Relaxed surfaces of CoZnB (Cmcm)

Miller indices refer to the conventional cell with roughly a = 2.7 Å, b = 14.4 Å, c = 3.0 Å. A slab's termination, or an adsorbate's site, needn't be the most stable one. Unless it was free, the lattice is the bulk crystal's, which may come from another functional.

A (010) slab (4 B, 4 Co and 4 Zn atoms, net moment 3.8 μB), relaxed in r2SCAN:
12
Lattice="2.6969 0 0 0 2.9717 0 0 0 26.8788" pbc="T T F"
Zn 0 0.743 7.014
Co 1.348 2.229 8.663
B 0 0.743 9.308
B 0 2.229 10.284
Co 1.348 0.743 10.9
Zn 0 2.229 12.583
Zn 1.348 0.743 14.296
Co 0 2.229 15.978
B 1.348 0.743 16.595
B 1.348 2.229 17.571
Co 0 0.743 18.216
Zn 1.348 2.229 19.865

A (1 13 0) slab (22 B, 22 Co and 22 Zn atoms, net moment 20.5 μB), relaxed in r2SCAN:
66
Lattice="2.9717 0 0 0 18.9835 0 0 0 27.4466" pbc="T T F"
Zn 2.229 18.049 7.221
Co 0.743 0.951 8.243
B 2.229 2.379 8.23
Zn 2.229 15.495 8.158
B 0.743 3.007 8.562
Co 2.229 4.224 9.159
Zn 2.229 13.001 9.159
Co 0.743 17.364 9.183
B 2.229 18.891 9.27
Zn 0.743 6.177 9.905
B 0.743 0.262 10.168
Co 2.229 1.687 10.241
Zn 2.229 10.543 10.152
Co 0.743 14.856 10.186
B 2.229 16.339 10.28
Zn 2.229 8.049 11.001
Zn 0.743 3.632 11.052
Co 0.743 12.36 11.201
B 0.743 16.71 11.173
Co 2.229 18.181 11.244
B 2.229 13.843 11.298
Zn 2.229 5.547 12.081
Zn 0.743 1.115 12.229
Co 0.743 9.864 12.182
B 0.743 14.207 12.195
B 2.229 11.342 12.303
Co 2.229 15.685 12.271
Zn 2.229 3.028 13.127
Co 0.743 7.372 13.172
B 0.743 11.696 13.207
Zn 0.743 17.568 13.245
B 2.229 8.836 13.255
Co 2.229 13.178 13.282
Zn 2.229 0.476 14.201
Co 0.743 4.866 14.165
B 2.229 6.348 14.24
B 0.743 9.208 14.192
Co 2.229 10.673 14.274
Zn 0.743 15.016 14.319
B 0.743 6.702 15.144
Co 0.743 2.359 15.176
Zn 2.229 16.929 15.218
B 2.229 3.837 15.252
Co 2.229 8.18 15.264
Zn 0.743 12.497 15.366
B 0.743 4.201 16.149
Co 2.229 5.684 16.245
Co 0.743 18.846 16.202
B 2.229 1.335 16.274
Zn 0.743 9.996 16.446
Zn 2.229 14.413 16.394
B 0.743 1.705 17.167
Co 0.743 16.357 17.206
Co 2.229 3.189 17.26
Zn 0.743 7.501 17.295
B 2.229 17.783 17.279
Zn 2.229 11.867 17.541
B 0.743 18.137 18.176
Co 2.229 0.681 18.264
Zn 0.743 5.044 18.288
Co 0.743 13.82 18.288
B 2.229 15.037 18.885
B 0.743 15.665 19.217
Co 2.229 17.093 19.204
Zn 0.743 2.549 19.289
Zn 0.743 18.978 20.226

A (170) slab (14 B, 14 Co and 14 Zn atoms, net moment 12.6 μB), relaxed in r2SCAN:
42
Lattice="2.9717 0 0 0 11.9239 0 0 0 25.023" pbc="T T F"
Zn 2.229 10.517 7.135
B 2.229 2.015 7.321
B 0.743 2.701 7.474
Co 0.743 0.632 7.695
Co 2.229 4.033 7.746
Zn 0.743 6.122 7.979
Zn 2.229 8.216 8.531
B 2.229 11.784 8.956
Co 0.743 10.293 9.207
Co 2.229 1.831 9.44
B 0.743 0.425 9.73
Zn 0.743 3.927 9.724
Zn 2.229 6.043 10.231
B 2.229 9.53 10.494
Co 0.743 8.086 10.804
Co 2.229 11.568 11.034
B 0.743 10.118 11.291
Zn 0.743 1.769 11.496
Zn 2.229 3.868 11.872
B 2.229 7.363 12.114
Co 0.743 5.918 12.423
Co 2.229 9.39 12.6
B 0.743 7.945 12.909
Zn 0.743 11.441 13.151
Zn 2.229 1.616 13.527
B 2.229 5.19 13.732
Co 0.743 3.741 13.989
Co 2.229 7.223 14.219
B 0.743 5.779 14.529
Zn 0.743 9.265 14.792
B 2.229 2.959 15.293
Zn 2.229 11.381 15.299
Co 0.743 1.554 15.583
Co 2.229 5.015 15.816
B 0.743 3.524 16.067
Zn 0.743 7.092 16.492
Zn 2.229 9.187 17.044
Co 2.229 2.753 17.328
Co 0.743 11.275 17.277
B 2.229 0.683 17.549
B 0.743 1.37 17.702
Zn 0.743 4.791 17.888

A (150) slab (12 B, 12 Co and 12 Zn atoms, net moment 10.8 μB), relaxed in r2SCAN:
36
Lattice="2.9717 0 0 0 9.9268 0 0 0 24.5905" pbc="T T F"
Zn 0.743 4.047 7.141
B 2.229 9.77 7.106
B 0.743 0.543 7.177
Co 2.229 1.917 7.248
Zn 2.229 6.241 7.342
Co 0.743 8.45 7.672
B 2.229 7.833 8.99
Zn 0.743 2.097 9.214
Co 2.229 9.881 9.22
Zn 2.229 4.3 9.356
Co 0.743 6.443 9.573
B 0.743 8.545 9.699
B 2.229 5.93 10.969
Co 2.229 8.01 11.119
Zn 0.743 0.245 11.264
Zn 2.229 2.418 11.352
Co 0.743 4.547 11.524
B 0.743 6.639 11.647
B 2.229 4.056 12.944
Co 2.229 6.148 13.067
Zn 0.743 8.277 13.239
Zn 2.229 0.523 13.327
Co 0.743 2.685 13.471
B 0.743 4.765 13.622
B 2.229 2.15 14.891
Co 2.229 4.253 15.017
Zn 0.743 6.395 15.234
Co 0.743 0.814 15.37
Zn 2.229 8.598 15.376
B 0.743 2.862 15.6
Co 2.229 2.245 16.919
Zn 0.743 4.455 17.248
Co 0.743 8.779 17.342
B 2.229 0.225 17.414
Zn 2.229 6.648 17.45
B 0.743 0.925 17.485
